Relaxed surfaces of Hf3Ni2Si3 (Cmcm)

Miller indices refer to the conventional cell with roughly a = 3.8 Å, b = 9.9 Å, c = 13.0 Å. A slab's termination, or an adsorbate's site, needn't be the most stable one. Unless it was free, the lattice is the bulk crystal's, which may come from another functional.

A (010) slab (18 Hf, 12 Ni and 18 Si atoms), relaxed in r2SCAN:
48
Lattice="3.825 0 0 0 12.8526 0 0 0 28.2625" pbc="T T F"
Hf 0 1.372 7.779
Hf 0 5.054 7.779
Si 1.912 6.93 7.865
Si 1.912 12.349 7.865
Hf 1.912 9.639 8.279
Si 1.912 3.213 8.389
Ni 0 7.686 8.822
Ni 0 11.593 8.822
Ni 1.912 1.202 9.591
Ni 1.912 5.224 9.591
Si 0 9.639 10.166
Hf 0 3.213 10.432
Si 0 0.509 10.575
Si 0 5.917 10.575
Hf 1.912 7.907 10.92
Hf 1.912 11.372 10.92
Hf 1.912 1.522 12.407
Hf 1.912 4.904 12.407
Si 0 6.956 12.77
Si 0 12.323 12.77
Hf 0 9.639 12.976
Si 0 3.213 13.289
Ni 1.912 7.536 13.809
Ni 1.912 11.743 13.809
Ni 0 1.11 14.453
Ni 0 5.316 14.453
Si 1.912 9.639 14.974
Hf 1.912 3.213 15.287
Si 1.912 0.529 15.493
Si 1.912 5.897 15.493
Hf 0 7.948 15.856
Hf 0 11.331 15.856
Hf 0 1.481 17.343
Hf 0 4.946 17.343
Si 1.912 6.935 17.688
Si 1.912 12.344 17.688
Hf 1.912 9.639 17.831
Si 1.912 3.213 18.096
Ni 0 7.629 18.672
Ni 0 11.65 18.672
Ni 1.912 1.259 19.44
Ni 1.912 5.167 19.44
Si 0 9.639 19.873
Hf 0 3.213 19.984
Si 0 0.503 20.397
Si 0 5.923 20.397
Hf 1.912 7.798 20.484
Hf 1.912 11.481 20.484

A (130) slab (30 Hf, 20 Ni and 30 Si atoms), relaxed in r2SCAN:
80
Lattice="7.5458 0 0 0 12.8526 0 0 0 26.6472" pbc="T T F"
Si 2.143 0.526 7.736
Si 2.143 5.901 7.736
Ni 4.335 1.095 7.808
Ni 4.335 5.332 7.808
Hf 7.239 1.568 7.954
Hf 7.239 4.859 7.954
Si 5.143 3.213 8.104
Hf 2.375 3.213 8.232
Si 2.64 9.639 8.326
Si 5.689 6.985 8.642
Si 5.689 12.294 8.642
Hf 5.291 9.639 8.779
Ni 3.441 7.498 9.045
Hf 0.7 7.911 8.95
Hf 0.7 11.368 8.95
Ni 3.441 11.781 9.045
Ni 1.66 1.112 9.997
Ni 1.66 5.314 9.997
Hf 4.421 1.525 10.272
Hf 4.421 4.901 10.272
Si 7.036 0.514 10.433
Si 7.036 5.913 10.433
Hf 7.22 3.213 10.588
Si 7.353 9.639 10.811
Si 2.419 3.213 10.935
Hf 2.586 9.639 11.085
Si 2.742 6.961 11.202
Si 2.742 12.318 11.202
Hf 5.328 7.938 11.38
Hf 5.328 11.341 11.38
Ni 0.595 7.556 11.668
Ni 0.595 11.723 11.668
Ni 6.3 1.122 12.478
Ni 6.3 5.304 12.478
Hf 1.533 1.498 12.8
Hf 1.533 4.928 12.8
Si 4.155 0.527 12.907
Si 4.155 5.9 12.907
Hf 4.319 3.213 13.071
Si 7.071 3.213 13.349
Si 4.483 9.639 13.298
Hf 7.235 9.639 13.576
Si 7.399 6.953 13.74
Si 7.399 12.326 13.74
Hf 2.475 7.925 13.848
Hf 2.475 11.354 13.848
Ni 5.254 7.548 14.169
Ni 5.254 11.73 14.169
Ni 3.414 1.13 14.979
Ni 3.414 5.296 14.979
Hf 6.226 1.512 15.268
Hf 6.226 4.915 15.268
Si 1.266 0.534 15.445
Si 1.266 5.892 15.445
Hf 1.422 3.213 15.562
Si 1.589 9.639 15.713
Si 4.201 3.213 15.836
Hf 4.334 9.639 16.06
Si 4.518 6.94 16.214
Si 4.518 12.339 16.214
Hf 7.133 7.951 16.375
Hf 7.133 11.328 16.375
Ni 2.348 7.539 16.65
Ni 2.348 11.74 16.65
Ni 0.567 1.071 17.602
Ni 0.567 5.355 17.602
Hf 3.308 1.485 17.697
Hf 3.308 4.941 17.697
Hf 6.263 3.213 17.868
Si 5.865 0.559 18.005
Si 5.865 5.867 18.005
Si 1.369 3.213 18.321
Hf 1.634 9.639 18.416
Si 6.411 9.639 18.543
Hf 4.315 7.994 18.694
Hf 4.315 11.285 18.694
Ni 7.22 7.521 18.839
Ni 7.22 11.758 18.839
Si 1.866 6.952 18.911
Si 1.866 12.327 18.911

A (131) slab (30 Hf, 20 Ni and 30 Si atoms), relaxed in r2SCAN:
80
Lattice="7.5458 0 0 2.9083 13.0905 0 0 0 26.1936" pbc="T T F"
Si 5.637 5.615 7.486
Si 2.65 8.271 7.592
Si 9.729 12.052 7.683
Ni 4.383 12.637 7.885
Hf 8.274 6.458 7.963
Hf 5.316 8.181 8.034
Ni 3.491 6.13 8.073
Hf 7.274 13.025 8.1
Si 5.716 10.825 8.401
Ni 1.632 3.814 8.499
Hf 8.275 9.862 8.534
Hf 7.107 1.48 8.676
Si 2.322 1.571 8.66
Hf 4.363 3.33 8.652
Si 6.98 4.16 8.744
Ni 3.467 10.256 8.688
Si 2.74 5.141 9.933
Si 7.358 7.818 10.037
Ni 9.237 12.221 10.014
Hf 5.368 6.037 10.314
Hf 2.589 7.778 10.324
Si 7.072 11.546 10.358
Hf 4.452 12.57 10.391
Ni 8.119 5.563 10.479
Ni 6.331 3.247 10.796
Hf 5.343 9.374 10.917
Si 2.758 10.38 10.913
Hf 4.334 1.085 10.976
Hf 1.528 2.806 11.032
Si 7.077 1.014 11.336
Si 4.172 3.755 11.345
Ni 8.156 9.683 11.267
Si 7.365 4.62 12.385
Si 4.481 7.348 12.498
Ni 6.305 11.76 12.467
Hf 2.471 5.564 12.699
Hf 7.233 7.287 12.751
Si 4.161 11.097 12.79
Hf 9.084 12.068 12.843
Ni 5.221 5.12 12.962
Ni 3.424 2.784 13.231
Hf 1.413 0.617 13.442
Hf 2.47 8.926 13.35
Si 7.393 9.898 13.404
Hf 6.175 2.34 13.495
Si 4.165 0.556 13.695
Ni 5.249 9.235 13.726
Si 1.281 3.285 13.808
Si 4.474 4.149 14.849
Si 1.568 6.89 14.858
Ni 3.398 11.311 14.927
Hf 7.117 5.098 15.162
Hf 4.312 6.819 15.217
Si 8.796 10.615 15.28
Hf 6.211 11.621 15.277
Ni 2.315 4.657 15.397
Ni 0.527 2.341 15.714
Hf 7.102 8.425 15.802
Si 4.482 9.448 15.835
Hf 6.057 0.127 15.869
Hf 3.278 1.867 15.88
Si 1.288 0.086 16.157
Ni 2.317 8.774 16.18
Si 5.906 2.763 16.26
Si 1.666 3.745 17.449
Hf 4.283 4.574 17.541
Si 6.324 6.333 17.534
Hf 1.538 6.424 17.518
Ni 8.087 10.739 17.506
Ni 7.014 4.09 17.694
Hf 3.279 11.132 17.66
Si 5.838 10.169 17.792
Ni 5.154 1.774 18.121
Hf 4.28 7.97 18.094
Hf 0.372 1.446 18.23
Hf 6.238 12.813 18.16
Ni 7.171 8.357 18.309
Si 9.37 8.943 18.511
Si 8.904 12.723 18.601
Si 3.008 2.289 18.707

A (001) slab (6 Hf, 4 Ni and 6 Si atoms), relaxed in r2SCAN:
16
Lattice="3.825 0 0 1.9125 4.9011 0 0 0 26.8061" pbc="T T F"
Si 3.825 1.111 7.533
Ni 1.912 2.05 8.23
Hf 3.825 4.143 8.406
Hf 3.825 1.322 10.192
Si 1.912 3.381 10.164
Hf 3.825 4.18 11.89
Ni 1.912 2.136 12.196
Si 3.825 1.121 12.9
Si 1.912 3.78 13.906
Ni 3.825 2.765 14.61
Hf 1.912 0.721 14.916
Si 3.825 1.521 16.642
Hf 1.912 3.58 16.614
Hf 1.912 0.758 18.4
Ni 3.825 2.851 18.576
Si 1.912 3.791 19.273
